Relaxed surfaces of NaHfW3N16Si8 (P-6m2)

Miller indices refer to the conventional cell with roughly a = 5.8 Å, c = 11.3 Å. A slab's termination, or an adsorbate's site, needn't be the most stable one. Unless it was free, the lattice is the bulk crystal's, which may come from another functional.

A (0001) slab (2 Hf, 32 N, 2 Na, 16 Si and 6 W atoms), relaxed in r2SCAN:
58
Lattice="5.8452 0 0 0 10.1241 0 0 0 26.2746" pbc="T T F"
Na 0 10.114 7.783
N 1.448 0.832 9.623
N 4.397 0.832 9.623
N 0 3.366 9.585
N 2.923 3.367 9.631
N 1.459 5.912 9.642
N 4.386 5.912 9.642
N 2.923 8.447 9.607
N 0 8.458 9.634
Si 1.455 4.216 10.147
Si 4.39 4.216 10.147
Si 0 1.719 10.202
Si 2.923 1.695 10.159
Si 0 6.742 10.164
Si 2.923 6.752 10.165
Si 1.482 9.268 10.219
Si 4.363 9.268 10.219
N 0 1.725 11.885
N 2.923 1.671 11.878
N 1.414 4.188 11.853
N 4.431 4.188 11.853
N 0 6.766 11.886
N 2.923 6.815 11.869
N 1.503 9.26 11.901
N 4.342 9.26 11.901
W 1.458 2.533 13.129
W 4.387 2.533 13.129
W 0 5.058 13.115
Hf 2.923 5.062 13.105
W 1.465 7.595 13.146
W 4.38 7.595 13.146
Hf 0 0 13.17
W 2.923 10.12 13.159
N 2.923 1.704 14.389
N 0 1.753 14.405
N 1.42 4.198 14.374
N 4.425 4.198 14.374
N 0 6.733 14.396
N 2.923 6.787 14.39
N 1.509 9.25 14.422
N 4.336 9.25 14.422
Si 0 1.689 16.11
Si 2.923 1.679 16.111
Si 1.441 4.206 16.056
Si 4.404 4.206 16.056
Si 0 6.757 16.115
Si 2.923 6.781 16.072
Si 1.468 9.278 16.128
Si 4.377 9.278 16.128
N 1.463 0.85 16.632
N 4.382 0.85 16.632
N 2.923 3.396 16.641
N 0 8.429 16.644
N 0 3.385 16.668
N 1.475 5.894 16.652
N 4.37 5.894 16.652
N 2.923 8.428 16.69
Na 2.923 5.052 18.491

A (0001) slab (1 Hf, 16 N, 1 Na, 8 Si and 3 W atoms), relaxed in r2SCAN with the first 11 atoms held:
29
Lattice="5.8452 0 0 -2.9226 5.0621 0 0 0 24.1663" pbc="T T F"
Si 0 1.705 10.188
Si -1.446 4.21 10.188
Si 1.446 4.21 10.188
N 0 1.737 11.88
N 2.923 1.687 11.875
N -1.418 4.194 11.88
N 1.418 4.194 11.88
Hf 0 0 13.137
W -1.458 2.533 13.137
W 1.458 2.533 13.137
W 0 5.059 13.137
Na 0 0 7.671
N 1.45 0.837 9.601
N 4.395 0.837 9.601
N 0 3.375 9.581
N 2.923 3.388 9.601
Si 2.923 1.687 10.162
N 0 1.746 14.387
N 2.923 1.687 14.371
N -1.411 4.189 14.387
N 1.411 4.189 14.387
Si 0 1.696 16.118
Si 2.923 1.687 16.117
Si -1.454 4.214 16.118
Si 1.454 4.214 16.118
N 1.462 0.844 16.591
N 4.383 0.844 16.591
N 0 3.375 16.643
N 2.923 3.374 16.591
